Relaxed structures from a DFT study of a free-standing (101) film of 6 cation layers cut from tetragonal (P42/nmc) HfO2; indexed on a 3.6 × 3.6 × 5.2 Å cell, bare, doped with 1 Al for Hf and 1 interstitial H per 45 Å² cell

They can include metastable forms, forms that only their symmetry keeps from distorting, and reference structures, such as a clean host or a free molecule. Many lattices were held, and may come from another functional. Learned potentials proposed many of the starting structures, and made any amorphous part.

A film (1 Al, 1 H, 23 Hf and 48 O atoms), relaxed in r2SCAN+rVV10:
73
Lattice="7.1306 0 0 3.5653 6.2695 0 0 0 30.8" pbc="T T F"
O 4.187 5.943 6.979
O 3.658 0.262 7.058
O 8.801 3.479 7.181
O 5.434 3.428 7.552
Hf 1.758 1.061 7.895
Hf 3.432 4.343 7.923
Hf 7.198 4.584 7.938
Hf 5.121 1.415 8.151
O 9.005 5.665 8.638
O 7.138 1.623 8.743
O 3.359 2.286 8.71
O 5.888 5.828 9.128
O 7.615 3.957 9.836
O 3.691 4.492 9.96
O 5.148 1.446 10.23
O 1.81 1.534 10.784
Hf 7.013 2.293 10.847
Hf 8.873 5.469 10.76
Hf 3.523 2.626 10.959
Hf 5.25 5.681 11.127
O 6.891 0.212 11.624
O 5.445 3.685 11.695
O 7.215 5.877 11.73
O 9.3 3.856 11.97
O 4.087 1.952 12.783
O 7.196 2.424 12.956
O 5.258 6.152 13.165
Al 5.437 3.182 13.567
O 8.928 5.752 13.768
Hf 3.507 0.377 13.895
Hf 7.047 0.563 13.857
Hf 8.741 3.7 13.962
O 3.887 4.063 14.112
O 6.785 4.375 14.473
O 1.985 1.841 14.776
O 5.545 1.816 14.834
H 4.214 4.646 14.812
O 3.949 6.23 15.764
O 3.62 0.311 16.063
O 8.923 4.223 16.061
O 5.117 3.816 16.522
Hf 6.959 4.587 16.719
Hf 1.704 1.39 16.773
Hf 5.163 1.753 16.849
O 7.142 2.419 16.981
Hf 3.432 4.767 17.127
O 3.269 2.521 17.535
O 5.73 0.032 17.901
O 5.375 5.906 17.867
O 7.542 4.386 18.722
O 5.299 2.38 19.048
O 1.489 1.814 19.228
O 3.561 4.628 19.224
Hf 3.348 2.598 19.724
Hf 8.768 5.698 19.808
O 3.509 0.496 19.936
Hf 5.117 6.042 19.911
Hf 6.996 2.835 19.971
O 6.813 0.617 20.532
O 8.912 3.84 20.832
O 5.77 4.355 20.905
O 3.98 2.475 21.682
O 1.704 0.427 22.034
O 7.12 2.653 22.127
O 8.591 6.049 22.067
Hf 6.798 0.644 22.61
Hf 5.325 3.74 22.806
Hf 8.674 3.982 22.852
Hf 3.426 0.972 22.952
O 3.55 4.89 23.194
O 6.911 4.862 23.596
O 5.346 1.797 23.72
O 2.282 2.378 23.821
